Relaxed structures from a DFT study of the aqueous cleavage of the Si-O bond of Si(OH)-O at a corner of the cube Si8O12, whose other corners bear H (a cluster model of SiO2) by HF; 3 further explicit waters

They can include metastable forms and fragments. Learned potentials proposed many of the starting structures.

The reactants' complex (1 F, 15 H, 16 O and 8 Si atoms, singlet), relaxed in B3LYP-D4 in a continuum of water:
40
pbc="F F F"
O -1.79 -2.429 -0.37
Si -1.059 -1.106 0.199
O 0.477 -1.488 0.567
Si 1.979 -1.075 1.037
O 2.552 0.065 0.019
Si 2.396 1.552 -0.635
O 2.35 2.659 0.561
Si 1.676 3.269 1.914
O 1.693 2.127 3.079
Si 1.263 0.632 3.568
O 1.913 -0.463 2.548
O -0.362 0.504 3.528
Si -1.778 0.578 2.722
O -1.921 2.049 2.032
Si -1.347 3.235 1.072
O 0.13 3.683 1.601
O -1.215 2.676 -0.454
Si -0.631 1.537 -1.466
O 0.999 1.616 -1.477
O -1.083 0.072 -0.92
O -1.785 -0.561 1.552
F -1.002 -1.193 -4.126
O 1.001 -1.987 -3.056
O -3.084 -2.122 -2.623
O 0.182 -4.055 -1.567
H -2.337 -2.346 -1.215
H 2.853 -2.243 1.013
H 3.522 1.823 -1.523
H 2.423 4.442 2.359
H 1.748 0.394 4.924
H -2.888 0.348 3.641
H -2.252 4.381 1.104
H -1.147 1.762 -2.812
H -0.144 -1.511 -3.656
H 0.76 -2.757 -2.464
H 1.393 -1.313 -2.48
H -3.402 -2.953 -3.009
H -2.384 -1.802 -3.234
H -0.524 -3.627 -1.035
H 0.828 -4.374 -0.919

The products' complex (1 F, 15 H, 16 O and 8 Si atoms, singlet), relaxed in B3LYP-D4 in a continuum of water:
40
pbc="F F F"
O 2.645 -1.871 0.306
Si 2.412 -0.416 -0.335
O 1.588 0.565 0.648
Si 1.025 2.055 1.012
O 0.998 2.942 -0.357
Si 0.539 3.113 -1.912
O -1.085 3.243 -1.98
Si -2.522 2.604 -1.54
O -2.576 2.493 0.086
Si -2.088 1.73 1.443
O -0.477 1.907 1.606
O -2.453 0.149 1.33
Si -2.232 -1.31 0.634
O -1.957 -1.136 -0.966
Si -2.081 -0.394 -2.405
O -2.662 1.114 -2.185
O -0.6 -0.31 -3.082
Si 0.946 0.186 -3.016
O 1.005 1.793 -2.749
O 1.689 -0.573 -1.771
O -0.938 -2 1.338
F 3.834 0.289 -0.605
O 0.602 -3.713 0.068
O 0.476 -1.004 3.475
O 2.913 -1.985 2.869
H 1.404 -3.146 0.027
H 1.886 2.7 2.001
H 1.155 4.306 -2.485
H -3.605 3.459 -2.016
H -2.767 2.309 2.6
H -3.455 -2.098 0.831
H -2.971 -1.133 -3.299
H 1.618 -0.139 -4.271
H -0.077 -1.348 2.734
H -0.393 -2.684 0.843
H 2.025 -1.663 3.182
H 0.064 -1.349 4.281
H 0.332 -3.842 -0.855
H 2.789 -1.954 1.311
H 2.995 -2.892 3.203

An intermediate (1 F, 15 H, 16 O and 8 Si atoms, singlet), relaxed in B3LYP-D4 in a continuum of water:
40
pbc="F F F"
O -2.028 1.458 -1.48
Si -1.098 0.616 -0.298
O -2.349 0.463 0.782
Si -2.421 -0.364 2.191
O -2.104 -1.953 1.949
Si -0.972 -3.053 1.53
O 0.317 -2.928 2.523
Si 1.575 -2.033 3.041
O 1.038 -0.675 3.764
Si 0.133 0.678 3.65
O -1.413 0.289 3.303
O 0.784 1.689 2.544
Si 1.291 1.854 1
O 2.403 0.73 0.585
Si 2.7 -0.862 0.368
O 2.543 -1.652 1.787
O 1.728 -1.539 -0.755
Si 0.187 -1.93 -1.147
O -0.494 -2.908 -0.024
O -0.718 -0.587 -1.371
O 0.027 1.835 -0.054
F -0.092 -0.354 0.946
O -0.985 1.939 -3.714
O -0.126 -0.274 -4.758
O 0.915 3.124 -2.44
H -2.507 2.236 -1.16
H -3.784 -0.259 2.713
H -1.557 -4.384 1.696
H 2.343 -2.812 4.011
H 0.149 1.358 4.945
H 1.928 3.167 0.882
H 4.082 -1.001 -0.091
H 0.226 -2.667 -2.411
H 0.835 4.09 -2.405
H -1.487 1.702 -2.828
H -0.174 2.452 -3.368
H -0.654 -1.036 -4.47
H -0.176 -0.285 -5.728
H -0.657 1.072 -4.135
H 0.59 2.803 -1.572
